Relaxed structures: Cmcm TiSi2(021) on Pnma YScO3(100)

3 cells of TiSi2(021) on 2 of YScO3(100), with [3-12] along [01-1]; the film is strained by +3.3% and +2.5% in the plane and −1.1% along its normal. The learned potential PET-MAD placed the film on the substrate, for up to three pairs of terminations. DFT then relaxed up to 6 Å on each side of the interface, with the rest of the substrate held and the rest of the film rigid, and the same atoms of each slab alone.

The strained slab of Cmcm TiSi2(021) alone (48 Si and 24 Ti atoms), relaxed in r2SCAN+rVV10:
72
Lattice="5.4169 7.8883 0 -5.4169 7.8883 0 0 0 25.6" pbc="T T F"
Si -2.686 7.869 6.976
Si 0.925 7.869 6.976
Si 4.537 7.869 6.976
Si -2.686 4.258 7.285
Si 0.925 4.258 7.285
Si -0.88 12.146 7.285
Ti 0.925 1.671 8.038
Ti -0.88 9.559 8.038
Ti 2.731 9.559 8.038
Ti -0.88 6.236 8.261
Ti 2.731 6.236 8.261
Ti 0.925 14.124 8.261
Si -0.88 3.55 8.79
Si -2.686 11.438 8.79
Si 0.925 11.438 8.79
Si -2.686 8.066 9.269
Si 0.925 8.066 9.269
Si 4.537 8.066 9.269
Si -2.686 5.813 10.062
Si 0.925 5.813 10.062
Si -0.88 13.702 10.062
Si 0.925 2.665 10.445
Si -0.88 10.553 10.445
Si 2.731 10.553 10.445
Ti -4.492 7.905 11.112
Ti -0.88 7.905 11.112
Ti 2.731 7.905 11.112
Ti -0.88 4.469 11.391
Ti 2.731 4.469 11.391
Ti 0.925 12.358 11.391
Si -0.88 1.835 11.983
Si -2.686 9.723 11.983
Si 0.925 9.723 11.983
Si -2.685 6.499 12.392
Si 0.926 6.499 12.392
Si -0.88 14.387 12.392
Si -2.686 4.218 13.209
Si 0.925 4.218 13.209
Si -0.88 12.107 13.209
Si -4.492 8.877 13.585
Si -0.881 8.877 13.585
Si 2.73 8.877 13.585
Ti -0.88 6.253 14.198
Ti 2.731 6.253 14.198
Ti 0.926 14.141 14.198
Ti -0.882 2.816 14.452
Ti -2.687 10.704 14.452
Ti 0.924 10.704 14.452
Si -2.684 8.075 15.114
Si 0.927 8.075 15.114
Si 4.538 8.075 15.114
Si -2.687 4.898 15.526
Si 0.924 4.898 15.526
Si -0.882 12.786 15.526
Si 0.925 2.623 16.298
Si -0.881 10.511 16.298
Si 2.731 10.511 16.298
Si -4.491 7.188 16.741
Si -0.88 7.188 16.741
Si 2.732 7.188 16.741
Ti -0.881 4.52 17.344
Ti 2.73 4.52 17.344
Ti 0.924 12.408 17.344
Ti -2.686 9.052 17.544
Ti 0.925 9.052 17.544
Ti 4.536 9.052 17.544
Si -2.685 6.472 18.212
Si 0.926 6.472 18.212
Si -0.88 14.36 18.212
Si 0.924 2.799 18.595
Si -0.881 10.687 18.595
Si 2.73 10.687 18.595
